Relaxed surfaces of Ba6S6ScLiTe4 (P-3)

Miller indices refer to the conventional cell with roughly a = 10.1 Å, c = 6.0 Å. A slab's termination, or an adsorbate's site, needn't be the most stable one. Unless it was free, the lattice is the bulk crystal's, which may come from another functional.

A (10-10) slab (12 Ba, 2 Li, 12 S, 2 Sc and 8 Te atoms), relaxed in r2SCAN+rVV10:
36
Lattice="6.0682 0 0 0 10.1512 0 0 0 30.6041" pbc="T T F"
Te 5.913 0.02 7.778
Ba 4.475 3.25 8.02
Ba 1.552 6.996 8.07
Te 3.162 10.126 8.094
S 1.444 4.059 8.945
S 4.606 6.155 8.992
Ba 1.526 1.62 10.8
S 4.609 2.867 10.912
Li 3.027 5.086 10.918
Sc 6.06 5.079 10.914
Ba 4.542 8.541 10.924
S 1.451 7.29 10.975
S 1.457 3.948 12.773
S 4.604 6.152 12.815
Te 0.138 0.005 13.836
Te 2.89 0.001 13.813
Ba 4.515 3.315 13.876
Ba 1.549 6.741 13.933
Ba 1.553 1.76 16.728
Ba 4.519 8.486 16.671
Te 3.178 5.074 16.791
Te 5.93 5.07 16.768
S 4.611 1.128 17.831
S 1.464 9.075 17.789
S 4.617 7.937 19.629
S 1.46 2.209 19.692
Ba 1.526 6.685 19.68
Sc 0.008 10.148 19.691
Li 3.041 10.141 19.686
Ba 4.543 3.456 19.805
S 1.462 9.072 21.612
S 4.624 1.017 21.659
Te 2.906 5.1 22.51
Ba 4.516 8.231 22.535
Ba 1.593 1.826 22.584
Te 0.155 5.055 22.826

A (11-20) slab (18 Ba, 3 Li, 18 S, 3 Sc and 12 Te atoms), relaxed in r2SCAN+rVV10:
54
Lattice="6.0682 0 0 0 17.5824 0 0 0 32.8333" pbc="T T F"
Ba 4.452 8.83 8.117
S 1.428 8.834 8.892
Ba 1.595 5.771 9.811
Ba 1.574 11.879 9.856
S 4.637 6.9 10.241
S 4.624 10.719 10.273
Te 0.159 2.937 11.213
Te 3.221 14.692 11.213
Te 2.934 2.988 11.447
Te 5.99 14.569 11.422
Sc 6.058 8.809 11.46
Li 3.052 8.81 11.57
S 1.486 6.973 12.453
S 1.48 10.639 12.481
Ba 4.552 0.04 12.889
Ba 4.564 5.716 13.129
Ba 4.528 11.858 13.177
S 4.618 8.785 13.53
S 1.479 0.016 14.286
Ba 1.549 2.979 14.739
Ba 1.573 14.634 14.673
Ba 1.546 8.788 14.906
S 4.621 1.922 15.309
S 4.618 15.684 15.266
Sc 0 0 16.417
Li 3.034 0 16.417
Te 0.002 5.886 16.41
Te 3.043 5.878 16.405
Te 3.026 11.705 16.429
Te 6.067 11.697 16.423
S 1.448 15.66 17.524
S 1.45 1.898 17.567
Ba 4.522 8.794 17.927
Ba 4.519 14.604 18.095
Ba 4.495 2.949 18.16
S 4.589 17.566 18.547
S 1.45 8.797 19.303
Ba 1.54 5.725 19.656
Ba 1.504 11.867 19.704
Ba 1.516 17.542 19.945
S 4.588 6.943 20.352
S 4.583 10.61 20.38
Li 3.017 8.772 21.263
Te 0.078 3.013 21.411
Sc 0.01 8.773 21.373
Te 3.134 14.595 21.386
Te 2.848 2.891 21.62
Te 5.909 14.646 21.621
S 1.444 6.864 22.56
S 1.431 10.682 22.593
Ba 4.494 5.703 22.978
Ba 4.473 11.811 23.022
S 4.64 8.749 23.941
Ba 1.616 8.752 24.716
